Relaxed structures: I4/mmm Cs2HgO2(110) on I-42d CuGaS2(101)

2 cells of Cs2HgO2(110) on 3 of CuGaS2(101), with [1-10] along [11-1]; the film is strained by +4.5% and −0.6% in the plane and −1.2% along its normal. The learned potential PET-MAD placed the film on the substrate, for up to three pairs of terminations. DFT then relaxed up to 6 Å on each side of the interface, with the rest of the substrate held and the rest of the film rigid, and the same atoms of each slab alone.

The interface (24 Cs, 30 Cu, 30 Ga, 12 Hg, 24 O and 60 S atoms), relaxed in r2SCAN+rVV10:
180
Lattice="-2.6528 5.8653 0 -13.2638 -5.8653 0 0 0 53.76" pbc="T T F"
S -14.59 -0.834 6.621
S -9.284 -0.834 6.621
S -3.979 -0.834 6.621
S -11.998 -3.13 7.608
S -9.345 2.735 7.608
S -4.04 2.735 7.608
Ga -13.644 0.771 7.746
Ga -8.339 0.771 7.746
Ga -3.034 0.771 7.746
Ga -10.619 -1.472 8.3
Ga -5.313 -1.472 8.3
Ga -2.661 4.394 8.3
S -11.863 0.371 9.029
S -6.557 0.371 9.029
S -1.252 0.371 9.029
Cu -13.165 -3.69 9.489
Cu -10.512 2.175 9.489
Cu -5.207 2.175 9.489
S -14.603 -1.992 10.13
S -9.297 -1.992 10.13
S -6.644 3.873 10.13
Cu -13.297 -0.219 10.711
Cu -7.991 -0.219 10.711
Cu -2.686 -0.22 10.711
S -11.937 -4.296 11.323
S -9.284 1.569 11.323
S -3.979 1.569 11.323
Ga -10.611 -2.533 11.913
Ga -7.958 3.332 11.913
Ga -2.653 3.332 11.913
S -11.94 -0.767 12.504
S -6.634 -0.767 12.504
S -3.982 5.098 12.504
Ga -13.264 -4.866 13.096
Ga -10.611 0.999 13.096
Ga -5.306 0.999 13.096
S -9.285 -3.099 13.689
S -6.632 2.767 13.689
S -1.326 2.767 13.689
Cu -13.264 -1.333 14.278
Cu -7.958 -1.333 14.278
Cu -5.306 4.532 14.278
S -14.588 0.433 14.87
S -9.282 0.433 14.87
S -3.977 0.433 14.87
Cu -10.611 -3.666 15.461
Cu -7.958 2.199 15.461
Cu -2.653 2.199 15.461
S -11.937 -1.901 16.051
S -6.632 -1.901 16.051
S -3.979 3.964 16.051
Ga -10.611 -0.134 16.645
Ga -5.306 -0.134 16.645
Ga -2.653 5.732 16.645
S -11.94 1.633 17.236
S -6.634 1.633 17.236
S -1.329 1.633 17.236
Ga -13.264 -2.466 17.827
Ga -7.958 -2.466 17.827
Ga -5.306 3.399 17.827
S -14.59 -0.699 18.421
S -9.285 -0.699 18.421
S -3.979 -0.699 18.421
Cu -13.264 1.066 19.01
Cu -7.958 1.066 19.01
Cu -2.653 1.066 19.01
S -11.935 -3.033 19.602
S -9.282 2.832 19.602
S -3.977 2.832 19.602
Cu -10.611 -1.267 20.193
Cu -5.306 -1.267 20.193
Cu -2.653 4.599 20.193
S -11.937 0.499 20.783
S -6.632 0.499 20.783
S -1.326 0.499 20.783
Ga -13.264 -3.599 21.376
Ga -10.611 2.266 21.376
Ga -5.306 2.266 21.376
S -14.593 -1.833 21.968
S -9.287 -1.833 21.968
S -6.634 4.032 21.968
Ga -13.264 -0.067 22.559
Ga -7.958 -0.067 22.559
Ga -2.653 -0.067 22.559
S -11.937 -4.165 23.153
S -9.285 1.701 23.153
S -3.979 1.701 23.153
Cu -10.611 -2.4 23.742
Cu -7.958 3.466 23.742
Cu -2.653 3.466 23.742
S -11.922 -0.625 24.327
S -6.603 -0.625 24.346
S -3.974 5.226 24.323
Cu -13.283 -4.732 24.902
Cu -10.602 1.139 24.955
Cu -5.283 1.15 24.983
S -9.28 -2.942 25.482
S -6.635 2.93 25.532
S -1.331 2.898 25.489
Ga -13.274 -1.214 26.075
Ga -7.918 -1.232 26.13
Ga -5.274 4.65 26.117
S -14.584 0.568 26.633
S -9.152 0.615 26.641
S -3.891 0.589 26.73
Ga -10.59 -3.543 27.26
Ga -7.851 2.367 27.405
Ga -2.523 2.354 27.373
Cu -10.895 0.201 27.838
S -11.941 -1.755 27.874
S -3.943 4.104 27.919
S -6.698 -1.812 28.018
Cu -5.597 0.14 28.034
Cu -0.273 0.219 28.116
S -12.088 1.652 29.003
S -6.666 1.718 29.169
S -1.259 1.913 29.161
Cu -13.426 -1.879 29.519
Cu -8.185 -2.4 29.586
Cu -4.994 3.086 29.64
O -13.795 -1.112 31.232
Hg -2.446 4.151 31.325
O -8.912 -2.196 31.377
O -4.318 3.474 31.413
Cs -11.777 -3.964 31.452
Cs -3.225 0.399 31.484
Cs -10.899 -0.009 31.568
Hg -7.362 -1.043 31.866
Cs -7.054 2.676 32.202
O -5.796 0.005 32.325
O -12.181 -3.843 34.574
Hg -0.711 1.201 34.65
Cs -9.535 -2.732 34.669
Cs -13.277 -0.818 34.681
O -10.613 0.214 34.671
O -2.496 0.389 34.735
Cs -4.297 3.142 34.708
Hg -8.887 1.153 34.87
Cs -5.22 -0.625 34.986
O -7.2 2.146 35.056
Cs -11.915 -3.607 37.832
O -9.069 -2.818 37.833
Hg -7.446 -1.689 37.834
O -13.773 -0.573 37.829
O -5.815 -0.573 37.829
Cs -10.93 0.216 37.831
Cs -2.971 0.216 37.831
Cs -6.61 2.258 37.832
O -3.764 3.047 37.833
Hg -2.141 4.176 37.834
O -12.447 -3.505 40.875
Cs -9.603 -2.717 40.877
Cs -13.242 -0.675 40.878
Cs -5.283 -0.675 40.878
O -10.396 0.115 40.879
O -2.437 0.114 40.879
Hg -8.773 1.244 40.88
Hg -0.814 1.244 40.88
O -7.141 2.36 40.875
Cs -4.298 3.149 40.877
Cs -11.909 -3.641 43.932
Cs -10.938 0.254 43.932
Cs -2.979 0.254 43.932
Cs -6.604 2.224 43.932
O -9.225 -2.542 44.023
Hg -7.449 -1.688 44.014
O -13.63 -0.837 44.02
O -5.672 -0.837 44.02
O -3.919 3.324 44.023
Hg -2.143 4.177 44.014
O -12.312 -3.761 46.938
O -10.548 0.372 46.944
O -2.59 0.371 46.944
O -7.006 2.104 46.938
Hg -8.778 1.24 46.97
Hg -0.819 1.24 46.97
Cs -9.681 -2.67 47.056
Cs -13.168 -0.715 47.055
Cs -5.21 -0.715 47.055
Cs -4.375 3.196 47.056

The strained slab of I4/mmm Cs2HgO2(110) alone (24 Cs, 12 Hg and 24 O atoms), relaxed in r2SCAN+rVV10:
60
Lattice="-2.6528 5.8653 0 -13.2638 -5.8653 0 0 0 28.8" pbc="T T F"
Cs -11.835 -3.643 6.702
Cs -10.989 0.243 6.7
Cs -3.029 0.249 6.709
Cs -6.532 2.225 6.703
O -9.218 -2.547 6.816
Hg -7.437 -1.702 6.787
O -13.611 -0.868 6.822
O -5.655 -0.862 6.821
O -3.913 3.32 6.821
Hg -2.131 4.162 6.79
O -12.29 -3.779 9.733
O -10.536 0.37 9.731
O -2.576 0.374 9.736
Hg -8.761 1.229 9.739
Hg -0.802 1.232 9.742
O -6.986 2.085 9.733
Cs -9.595 -2.695 9.822
Cs -13.223 -0.717 9.822
Cs -5.264 -0.72 9.82
Cs -4.291 3.173 9.823
Cs -11.902 -3.615 12.876
O -9.056 -2.825 12.877
Hg -7.433 -1.696 12.879
O -13.76 -0.58 12.874
O -5.802 -0.58 12.874
Cs -10.916 0.209 12.876
Cs -2.958 0.209 12.876
Cs -6.596 2.251 12.876
O -3.75 3.04 12.877
Hg -2.127 4.169 12.879
O -12.434 -3.512 15.919
Cs -9.59 -2.724 15.921
Cs -13.228 -0.682 15.922
Cs -5.27 -0.682 15.922
O -10.382 0.107 15.923
O -2.424 0.107 15.923
Hg -8.759 1.237 15.924
Hg -0.801 1.237 15.924
O -7.128 2.353 15.919
Cs -4.284 3.142 15.921
Cs -11.896 -3.648 18.976
Cs -10.924 0.247 18.976
Cs -2.966 0.247 18.976
Cs -6.59 2.217 18.976
O -9.211 -2.549 19.067
Hg -7.435 -1.695 19.058
O -13.617 -0.844 19.065
O -5.659 -0.844 19.065
O -3.906 3.317 19.067
Hg -2.13 4.17 19.058
O -12.299 -3.768 21.982
O -10.535 0.364 21.989
O -2.576 0.364 21.989
Hg -8.764 1.233 22.014
Hg -0.806 1.233 22.014
O -6.993 2.097 21.982
Cs -9.667 -2.677 22.1
Cs -13.155 -0.722 22.099
Cs -5.197 -0.722 22.099
Cs -4.361 3.188 22.1

The interface (24 Cs, 30 Cu, 30 Ga, 12 Hg, 24 O and 60 S atoms), relaxed in r2SCAN+rVV10:
180
Lattice="-2.6528 5.8653 0 -13.2638 -5.8653 0 0 0 56" pbc="T T F"
S -12.258 1.563 7.441
S -6.952 1.563 7.441
S -1.647 1.563 7.441
Cu -13.337 -5.598 7.996
Cu -10.684 0.267 7.996
Cu -5.378 0.267 7.996
Cu -13.569 -3.011 8.648
Cu -8.263 -3.011 8.648
Cu -5.611 2.854 8.648
S -14.495 -0.915 8.948
S -9.19 -0.915 8.948
S -3.884 -0.915 8.948
Ga -13.179 0.956 9.399
Ga -7.873 0.956 9.399
Ga -2.568 0.956 9.399
S -11.903 -3.18 10.104
S -9.251 2.685 10.104
S -3.945 2.685 10.104
Ga -10.619 -1.379 10.694
Ga -5.313 -1.379 10.694
Ga -2.66 4.486 10.694
S -11.946 0.38 11.278
S -6.64 0.38 11.278
S -1.335 0.38 11.278
Cu -13.263 -3.727 11.855
Cu -10.61 2.138 11.855
Cu -5.305 2.138 11.855
S -14.588 -1.967 12.455
S -9.282 -1.967 12.455
S -6.629 3.899 12.455
Cu -13.264 -0.2 13.046
Cu -7.958 -0.2 13.046
Cu -2.653 -0.2 13.046
S -11.937 -4.301 13.636
S -9.285 1.565 13.636
S -3.979 1.565 13.636
Ga -10.611 -2.533 14.229
Ga -7.958 3.332 14.229
Ga -2.653 3.332 14.229
S -11.94 -0.767 14.821
S -6.634 -0.767 14.821
S -3.982 5.098 14.821
Ga -13.264 -4.866 15.412
Ga -10.611 0.999 15.412
Ga -5.306 0.999 15.412
S -9.285 -3.099 16.006
S -6.632 2.767 16.006
S -1.326 2.767 16.006
Cu -13.264 -1.333 16.595
Cu -7.958 -1.333 16.595
Cu -5.306 4.532 16.595
S -14.588 0.433 17.187
S -9.282 0.433 17.187
S -3.977 0.433 17.187
Cu -10.611 -3.666 17.778
Cu -7.958 2.199 17.778
Cu -2.653 2.199 17.778
S -11.937 -1.901 18.367
S -6.632 -1.901 18.367
S -3.979 3.964 18.367
Ga -10.611 -0.134 18.961
Ga -5.306 -0.134 18.961
Ga -2.653 5.732 18.961
S -11.94 1.633 19.552
S -6.634 1.633 19.552
S -1.329 1.633 19.552
Ga -13.264 -2.466 20.144
Ga -7.958 -2.466 20.144
Ga -5.306 3.399 20.144
S -14.59 -0.699 20.738
S -9.285 -0.699 20.738
S -3.979 -0.699 20.738
Cu -13.264 1.066 21.327
Cu -7.958 1.066 21.327
Cu -2.653 1.066 21.327
S -11.935 -3.033 21.918
S -9.282 2.832 21.918
S -3.977 2.832 21.918
Cu -10.611 -1.267 22.51
Cu -5.306 -1.267 22.51
Cu -2.653 4.599 22.51
S -11.937 0.499 23.099
S -6.632 0.499 23.099
S -1.326 0.499 23.099
Ga -13.264 -3.599 23.693
Ga -10.611 2.266 23.693
Ga -5.306 2.266 23.693
S -14.593 -1.833 24.284
S -9.287 -1.833 24.284
S -6.634 4.032 24.284
Ga -13.248 -0.076 24.868
Ga -7.936 -0.072 24.906
Ga -2.661 -0.064 24.866
S -11.925 -4.181 25.463
S -9.262 1.703 25.463
S -4.001 1.686 25.487
Cu -10.603 -2.41 26.089
Cu -7.938 3.466 26.105
Cu -2.668 3.458 26.062
S -11.918 -0.616 26.636
S -3.991 5.237 26.635
S -6.621 -0.633 26.687
Cu -13.176 -4.812 27.285
Cu -10.489 1.07 27.282
Cu -5.303 1.144 27.33
S -14.483 -2.989 27.725
S -9.161 -2.98 27.75
S -6.645 2.905 27.916
Ga -2.675 -1.171 28.423
Ga -13.247 -1.129 28.425
Ga -7.943 -1.117 28.529
Ga -10.951 -3.386 28.964
Ga -2.966 2.465 29.028
S -4.013 0.53 29.143
S -9.282 0.579 29.128
S -14.614 0.518 29.158
Ga -7.961 2.376 29.761
S -3.842 4.185 30.047
S -11.964 -1.831 30.121
S -6.784 -1.832 30.284
O -7.195 2.042 31.403
Hg -8.844 1.434 32.451
Cs -5.104 -0.029 32.603
Cs -9.584 -2.277 32.96
Cs -13.177 -0.274 33.037
Hg -13.986 -4.161 33.179
O -2.595 1.077 33.182
O -12.127 -3.539 33.295
Cs -4.294 3.671 33.267
O -10.421 0.836 33.396
O -5.608 -0.335 35.899
Hg -7.37 -1.223 36.006
O -9.115 -2.11 36.125
O -13.631 -0.469 36.146
Cs -2.937 0.721 36.135
Cs -11.817 -3.204 36.166
Cs -10.919 0.669 36.173
Cs -6.646 2.673 36.226
O -3.952 3.758 36.174
Hg -2.15 4.582 36.166
O -12.397 -3.07 39.188
Cs -9.553 -2.281 39.19
Cs -13.192 -0.239 39.191
Cs -5.234 -0.239 39.191
O -10.346 0.55 39.192
O -2.388 0.55 39.192
Hg -8.723 1.679 39.193
Hg -0.765 1.679 39.193
O -7.092 2.795 39.188
Cs -4.248 3.584 39.19
Cs -11.866 -3.172 42.237
O -9.02 -2.383 42.237
Hg -7.397 -1.254 42.239
O -13.724 -0.137 42.234
O -5.766 -0.137 42.234
Cs -10.88 0.652 42.236
Cs -2.922 0.652 42.236
Cs -6.56 2.693 42.237
O -3.714 3.483 42.237
Hg -2.091 4.612 42.239
Cs -9.561 -2.243 45.291
Cs -13.186 -0.273 45.291
Cs -5.228 -0.273 45.291
Cs -4.256 3.622 45.291
O -12.255 -3.335 45.379
O -10.501 0.827 45.382
O -2.543 0.827 45.382
Hg -8.726 1.68 45.373
Hg -0.767 1.68 45.373
O -6.949 2.531 45.379
O -9.172 -2.126 48.303
Hg -7.402 -1.257 48.329
O -13.589 -0.393 48.297
O -5.631 -0.393 48.297
O -3.867 3.74 48.303
Hg -2.096 4.608 48.329
Cs -11.793 -3.212 48.414
Cs -10.957 0.698 48.415
Cs -2.999 0.698 48.415
Cs -6.487 2.653 48.414
